Relaxed crystal structures

RbSbBrF3 (P-1), relaxed in PBE:
{"group": "P-1", "cell": {"a": 4.641, "b": 7.863, "c": 9.151, "alpha": 110.01, "beta": 98.39, "gamma": 103.65}, "sites": [["Rb", "2i", 0.0205, 0.1907, 0.3559], ["Sb", "2i", 0.3356, 0.6634, 0.2073], ["Br", "2i", 0.4517, 0.2797, 0.0797], ["F", "2i", 0.2147, 0.257, 0.7044], ["F", "2i", 0.3118, 0.6259, 0.4135], ["F", "2i", 0.4017, 0.9441, 0.3106]]}

BaBrF (P4/nmm), relaxed in PBE:
{"group": "P4/nmm", "origin": 2, "cell": {"a": 4.543, "c": 7.594}, "sites": [["Ba", "2c", 0.25, 0.25, 0.1905], ["F", "2a", 0.75, 0.25, 0], ["Br", "2c", 0.25, 0.25, 0.6485]]}

SrBrF (P4/nmm), relaxed in PBE:
{"group": "P4/nmm", "origin": 2, "cell": {"a": 4.237, "c": 7.594}, "sites": [["Sr", "2c", 0.25, 0.25, 0.1825], ["F", "2a", 0.75, 0.25, 0], ["Br", "2c", 0.25, 0.25, 0.6501]]}

CaBrF (P4/nmm), relaxed in PBE:
{"group": "P4/nmm", "origin": 2, "cell": {"a": 3.877, "c": 9.193}, "sites": [["Ca", "2c", 0.25, 0.25, 0.1457], ["F", "2a", 0.75, 0.25, 0], ["Br", "2c", 0.25, 0.25, 0.6991]]}

Sr2BrClF2 (Pmma), relaxed in PBE:
{"group": "Pmma", "cell": {"a": 5.953, "b": 5.952, "c": 7.301}, "sites": [["Sr", "2e", 0.25, 0, 0.8117], ["Sr", "2f", 0.25, 0.5, 0.1944], ["F", "4g", 0, 0.251, 0], ["Br", "2e", 0.25, 0, 0.3583], ["Cl", "2f", 0.25, 0.5, 0.6521]]}

NaBa2BrF4 (P4/mmm), relaxed in PBE:
{"group": "P4/mmm", "cell": {"a": 4.367, "c": 9.814}, "sites": [["Na", "1a", 0, 0, 0], ["Ba", "2h", 0.5, 0.5, 0.2688], ["F", "4i", 0, 0.5, 0.15], ["Br", "1b", 0, 0, 0.5]]}

Sr3BrF5 (Cmcm), relaxed in PBE:
{"group": "Cmcm", "cell": {"a": 4.011, "b": 13.431, "c": 12.168}, "sites": [["Sr", "8f", 0, 0.3774, 0.0377], ["Sr", "4c", 0, 0.095, 0.25], ["F", "8f", 0, 0.5455, 0.1429], ["F", "8f", 0, 0.1969, 0.0683], ["F", "4a", 0, 0, 0], ["Br", "4c", 0, 0.8361, 0.25]]}

Sr3BrCl2F3 (C2/m), relaxed in PBE:
{"group": "C2/m", "cell": {"a": 17.796, "b": 5.939, "c": 7.209, "beta": 89.91}, "sites": [["Sr", "4i", 0.0854, 0, 0.1889], ["Sr", "4i", 0.4165, 0, 0.1956], ["Sr", "4i", 0.7475, 0, 0.1988], ["F", "4g", 0, 0.2499, 0], ["F", "8j", 0.3325, 0.25, 0.0012], ["Br", "4i", 0.0846, 0, 0.6387], ["Cl", "4i", 0.4168, 0, 0.6512], ["Cl", "4i", 0.7486, 0, 0.6473]]}

Ca3BrCl2F3 (C2/m), relaxed in PBE:
{"group": "C2/m", "cell": {"a": 16.21, "b": 5.399, "c": 8.614, "beta": 89.65}, "sites": [["Ca", "4i", 0.0844, 0, 0.1581], ["Ca", "4i", 0.4164, 0, 0.1577], ["Ca", "4i", 0.7477, 0, 0.1583], ["F", "4g", 0, 0.2482, 0], ["F", "8j", 0.3334, 0.2509, 0.003], ["Br", "4i", 0.0846, 0, 0.6726], ["Cl", "4i", 0.416, 0, 0.7012], ["Cl", "4i", 0.7529, 0, 0.6998]]}

Sr3BrClF4 (Cmmm), relaxed in PBE:
{"group": "Cmmm", "cell": {"a": 5.9, "b": 20.648, "c": 5.897}, "sites": [["Sr", "2a", 0, 0, 0], ["Sr", "2c", 0.5, 0, 0.5], ["Sr", "4i", 0, 0.3615, 0], ["Sr", "4j", 0, 0.1403, 0.5], ["F", "16r", 0.2495, 0.0699, 0.2502], ["Br", "4i", 0, 0.1995, 0], ["Cl", "4j", 0, 0.3052, 0.5]]}

Sr3BrCl2F3 (Pmmn), relaxed in PBE:
{"group": "Pmmn", "origin": 2, "cell": {"a": 12.6, "b": 4.192, "c": 7.214}, "sites": [["Sr", "2a", 0.25, 0.25, 0.1874], ["Sr", "4f", 0.5796, 0.25, 0.1978], ["F", "2b", 0.25, 0.75, -0.0031], ["F", "4f", 0.4166, 0.25, -0.0018], ["Br", "2a", 0.25, 0.25, 0.6347], ["Cl", "4f", 0.5812, 0.25, 0.6515]]}
